Relaxed crystal structures

CuV2O6 (P-1), relaxed in r2SCAN+U+rVV10:
{"group": "P-1", "cell": {"a": 3.526, "b": 4.846, "c": 6.43, "alpha": 69.19, "beta": 87.69, "gamma": 70.37}, "sites": [["Cu", "1a", 0, 0, 0], ["V", "2i", 0.1772, 0.6203, 0.6532], ["O", "2i", 0.0227, 0.9471, 0.7195], ["O", "2i", 0.2927, 0.3154, 0.8917], ["O", "2i", 0.3118, 0.3851, 0.4322]]}

Cu3V2O8 (P-1), relaxed in r2SCAN+U+rVV10:
{"group": "P-1", "cell": {"a": 5.115, "b": 5.306, "c": 6.482, "alpha": 68.96, "beta": 87.83, "gamma": 68.61}, "sites": [["Cu", "1a", 0, 0, 0], ["Cu", "2i", 0.2705, 0.2049, 0.3209], ["V", "2i", 0.369, 0.354, 0.7822], ["O", "2i", 0.1396, 0.6894, 0.6529], ["O", "2i", 0.2332, 0.198, 0.0293], ["O", "2i", 0.308, 0.6318, 0.169], ["O", "2i", 0.3797, 0.1566, 0.6157]]}

CuZn2V2O8 (P-1), relaxed in r2SCAN+U+rVV10:
{"group": "P-1", "cell": {"a": 5.174, "b": 5.251, "c": 6.698, "alpha": 68.03, "beta": 87.12, "gamma": 67.47}, "sites": [["Cu", "1a", 0, 0, 0], ["Zn", "2i", 0.2655, 0.2297, 0.3151], ["V", "2i", 0.3735, 0.355, 0.7813], ["O", "2i", 0.1332, 0.6986, 0.6552], ["O", "2i", 0.2357, 0.1963, 0.0171], ["O", "2i", 0.3089, 0.6207, 0.1676], ["O", "2i", 0.4017, 0.1645, 0.6154]]}

Zn5O2(AsO4)2 (P-1), relaxed in r2SCAN+U+rVV10:
{"group": "P-1", "cell": {"a": 5.229, "b": 6.478, "c": 6.041, "alpha": 102.72, "beta": 106.78, "gamma": 95.27}, "sites": [["Zn", "1a", 0, 0, 0], ["Zn", "2i", 0.105, 0.6552, 0.2501], ["Zn", "2i", 0.2963, 0.1094, 0.6106], ["As", "2i", 0.4549, 0.6607, 0.7935], ["O", "2i", 0.0299, 0.9488, 0.2875], ["O", "2i", 0.233, 0.4288, 0.6629], ["O", "2i", 0.2171, 0.3822, 0.1374], ["O", "2i", 0.3934, 0.7963, 1.0407], ["O", "2i", 0.4142, 0.8002, 0.5778]]}

CuFeO2 (R-3m), relaxed in r2SCAN+U+rVV10:
{"group": "R-3m", "cell": {"a": 3.022, "c": 17.223}, "sites": [["Cu", "3a", 0, 0, 0], ["Fe", "3b", 0, 0, 0.5], ["O", "6c", 0, 0, 0.1069]]}

Cu(IO3)2 (P21), relaxed in r2SCAN+U+rVV10:
{"group": "P2_1", "cell": {"a": 5.564, "b": 4.906, "c": 9.323, "beta": 96.15}, "sites": [["Cu", "2a", 0.2205, 0, 0.2457], ["I", "2a", 0.2583, 0.0698, 0.9031], ["I", "2a", 0.2646, 0.5828, 0.5701], ["O", "2a", 0.016, 0.7886, 0.6204], ["O", "2a", 0.0941, 0.3152, 0.778], ["O", "2a", 0.145, 0.2039, 0.0663], ["O", "2a", 0.3447, 0.7965, 0.4204], ["O", "2a", 0.4533, 0.7434, 0.0891], ["O", "2a", 0.4932, 0.7312, 0.7051]]}

Zn(IO3)2 (P21), relaxed in r2SCAN+U+rVV10:
{"group": "P2_1", "cell": {"a": 5.487, "b": 4.936, "c": 9.455, "beta": 90.46}, "sites": [["Zn", "2a", 0.2334, 0, 0.2448], ["I", "2a", 0.2657, 0.0704, 0.9014], ["I", "2a", 0.2613, 0.5588, 0.5693], ["O", "2a", -0.0134, 0.7381, 0.6247], ["O", "2a", 0.0906, 0.2783, 0.7776], ["O", "2a", 0.1513, 0.2147, 0.0658], ["O", "2a", 0.3377, 0.7761, 0.4204], ["O", "2a", 0.4487, 0.759, 0.1054], ["O", "2a", 0.4672, 0.7248, 0.6956]]}

Na4CuO3 (Cc), relaxed in r2SCAN+U+rVV10:
{"group": "Cc", "cell": {"a": 11.007, "b": 5.672, "c": 7.981, "beta": 113.91}, "sites": [["Na", "4a", 0, 0.156, 0], ["Na", "4a", 0.0987, 0.283, 0.7215], ["Na", "4a", 0.1753, 0.1692, 0.4034], ["Na", "4a", 0.4033, 0.1515, 0.8131], ["Cu", "4a", 0.2702, 0.3567, 0.1216], ["O", "4a", 0.1026, 0.4925, 0.9802], ["O", "4a", 0.2206, 0.0508, 0.1615], ["O", "4a", 0.4365, 0.4946, 0.2096]]}

Cu7V6O19 (P-1), relaxed in r2SCAN+U+rVV10:
{"group": "P-1", "cell": {"a": 7.194, "b": 7.696, "c": 7.75, "alpha": 111.37, "beta": 108.33, "gamma": 106.51}, "sites": [["Cu", "1a", 0, 0, 0], ["Cu", "2i", 0.135, 0.8036, 0.3165], ["Cu", "2i", 0.1778, 0.3131, 0.5106], ["Cu", "2i", 0.3273, 0.5257, 0.2051], ["V", "2i", 0.1925, 0.712, 0.8778], ["V", "2i", 0.3188, 0.131, 0.84], ["V", "2i", 0.4838, 0.171, 0.2895], ["O", "1d", 0.5, 0, 0], ["O", "2i", 0.0374, 0.4888, 0.1956], ["O", "2i", 0.075, 0.8698, 0.7758], ["O", "2i", 0.1581, 0.2048, 0.7078], ["O", "2i", 0.214, 0.9201, 0.1432], ["O", "2i", 0.2632, 0.617, 0.6722], ["O", "2i", 0.3242, 0.248, 0.096], ["O", "2i", 0.3493, 0.9425, 0.6188], ["O", "2i", 0.4027, 0.6769, 0.0596], ["O", "2i", 0.4498, 0.3001, 0.4922]]}

Cu6CrO8 (Fm-3m), relaxed in r2SCAN+U+rVV10:
{"group": "Fm-3m", "cell": {"a": 9.003}, "sites": [["Cu", "24d", 0, 0.25, 0.25], ["Cr", "4a", 0, 0, 0], ["O", "32f", 0.1351, 0.1351, 0.1351]]}

Cu2Zn3O2(AsO4)2 (P-1), relaxed in r2SCAN+U+rVV10:
{"group": "P-1", "cell": {"a": 5.161, "b": 6.378, "c": 6.128, "alpha": 100.38, "beta": 98.58, "gamma": 96.8}, "sites": [["Zn", "1a", 0, 0, 0], ["Zn", "2i", 0.1506, 0.6591, 0.2496], ["Cu", "2i", 0.2602, 0.1264, 0.5597], ["As", "2i", 0.4268, 0.6668, 0.7801], ["O", "2i", 0.0202, 0.9398, 0.2879], ["O", "2i", 0.2162, 0.4353, 0.6733], ["O", "2i", 0.255, 0.3741, 0.157], ["O", "2i", 0.327, 0.8012, 1.0066], ["O", "2i", 0.4156, 0.8052, 0.5616]]}
